Relaxed crystal structures

EuNiGe (P21/c), relaxed in r2SCAN:
{"group": "P2_1/c", "cell": {"a": 6.1, "b": 6.155, "c": 7.514, "beta": 120.47}, "sites": [["Eu", "4e", 0.1977, 0.1395, 0.3942], ["Ni", "4e", 0.387, 0.5955, 0.3263], ["Ge", "4e", 0.275, 0.6454, 0.5763]]}

LaScGe (I4/mmm), relaxed in r2SCAN:
{"group": "I4/mmm", "cell": {"a": 4.371, "c": 16.371}, "sites": [["La", "4e", 0, 0, 0.3229], ["Sc", "4c", 0, 0.5, 0], ["Ge", "4e", 0, 0, 0.1181]]}

YScGe (I4/mmm), relaxed in r2SCAN:
{"group": "I4/mmm", "cell": {"a": 4.239, "c": 15.529}, "sites": [["Y", "4e", 0, 0, 0.3224], ["Sc", "4c", 0, 0.5, 0], ["Ge", "4e", 0, 0, 0.1272]]}

LaGeSb (Cmcm), relaxed in r2SCAN:
{"group": "Cmcm", "cell": {"a": 4.44, "b": 17.859, "c": 4.147}, "sites": [["La", "4c", 0, 0.102, 0.25], ["Sb", "4c", 0, 0.7481, 0.25], ["Ge", "4c", 0, 0.4568, 0.25]]}

LaGaGe (I41md), relaxed in r2SCAN:
{"group": "I4_1md", "cell": {"a": 4.403, "c": 14.487}, "sites": [["La", "4a", 0, 0, 0], ["Ga", "4a", 0, 0, 0.5828], ["Ge", "4a", 0, 0, 0.4148]]}

LaSnGe (Cmcm), relaxed in r2SCAN:
{"group": "Cmcm", "cell": {"a": 4.368, "b": 18.491, "c": 4.093}, "sites": [["La", "4c", 0, 0.0989, 0.25], ["Sn", "4c", 0, 0.7386, 0.25], ["Ge", "4c", 0, 0.4583, 0.25]]}

YGeAs (P3m1), relaxed in r2SCAN:
{"group": "P3m1", "cell": {"a": 4.11, "c": 10.243}, "sites": [["Ge", "1a", 0, 0, 0], ["Ge", "1b", "1/3", "2/3", 0.1005], ["As", "1b", "1/3", "2/3", 0.329], ["Y", "1a", 0, 0, 0.4738], ["As", "1c", "2/3", "1/3", 0.6494], ["Y", "1b", "1/3", "2/3", 0.8022]]}

LaGeBi (Cmcm), relaxed in r2SCAN:
{"group": "Cmcm", "cell": {"a": 4.567, "b": 17.904, "c": 4.223}, "sites": [["La", "4c", 0, 0.0977, 0.25], ["Bi", "4c", 0, 0.7473, 0.25], ["Ge", "4c", 0, 0.4564, 0.25]]}

LaGaGe (P-6m2), no spin, relaxed in r2SCAN:
{"group": "P-6m2", "cell": {"a": 4.28, "c": 4.411}, "sites": [["La", "1a", 0, 0, 0], ["Ga", "1d", "1/3", "2/3", 0.5], ["Ge", "1f", "2/3", "1/3", 0.5]]}
